Relaxed surfaces of ScSbS3 (Pnma)

Miller indices refer to the conventional cell with roughly a = 9.1 Å, b = 3.8 Å, c = 13.4 Å. A slab's termination, or an adsorbate's site, needn't be the most stable one. Unless it was free, the lattice is the bulk crystal's, which may come from another functional.

A (001) slab (12 S, 4 Sb and 4 Sc atoms), relaxed in r2SCAN+rVV10:
20
Lattice="3.7506 0 0 0 9.3764 0 0 0 26.9762" pbc="T T F"
S 0.938 7.627 7.414
Sb 2.813 9.042 8.407
S 2.813 4.637 8.657
Sc 0.938 6.059 9.538
S 0.938 1.496 10.084
S 2.813 7.747 10.478
Sc 2.813 3.257 10.709
S 0.938 4.668 11.675
Sb 0.938 0.393 12.401
S 2.813 1.957 13.05
S 2.813 6.645 13.927
Sb 0.938 5.081 14.575
S 0.938 9.357 15.302
Sc 2.813 7.945 16.267
S 2.813 3.059 16.499
S 0.938 6.185 16.892
Sc 0.938 1.37 17.438
S 2.813 9.325 18.319
Sb 2.813 4.353 18.569
S 0.938 2.938 19.562

A (001) slab (24 S, 8 Sb and 8 Sc atoms), relaxed in r2SCAN+rVV10 with the first 22 atoms held:
40
Lattice="3.7506 0 0 0 9.3764 0 0 0 40.0324" pbc="T T F"
S 2.813 1.912 12.998
S 2.813 6.601 13.978
Sb 0.938 5.062 14.719
S 0.938 9.318 15.257
Sc 2.813 7.921 16.25
S 2.813 3.156 16.52
S 0.938 6.22 16.984
Sc 0.938 1.455 17.254
S 2.813 0.058 18.247
Sb 2.813 4.314 18.786
S 0.938 2.776 19.526
S 0.938 7.464 20.506
Sb 2.813 9.002 21.247
S 2.813 4.746 21.785
Sc 0.938 6.144 22.778
S 0.938 1.532 23.048
S 2.813 7.845 23.512
Sc 2.813 3.233 23.782
S 0.938 4.63 24.775
Sb 0.938 0.374 25.314
S 2.813 1.912 26.054
S 2.813 6.601 27.034
S 0.938 7.591 7.397
Sb 2.813 9.018 8.366
S 2.813 4.631 8.644
Sc 0.938 6.035 9.539
S 0.938 1.496 10.029
S 2.813 7.749 10.454
Sc 2.813 3.262 10.704
S 0.938 4.656 11.674
Sb 0.938 0.367 12.299
Sb 0.938 5.055 27.733
S 0.938 9.344 28.358
Sc 2.813 7.95 29.328
S 2.813 3.061 29.578
S 0.938 6.185 30.004
Sc 0.938 1.347 30.493
S 2.813 9.319 31.389
Sb 2.813 4.33 31.667
S 0.938 2.903 32.635
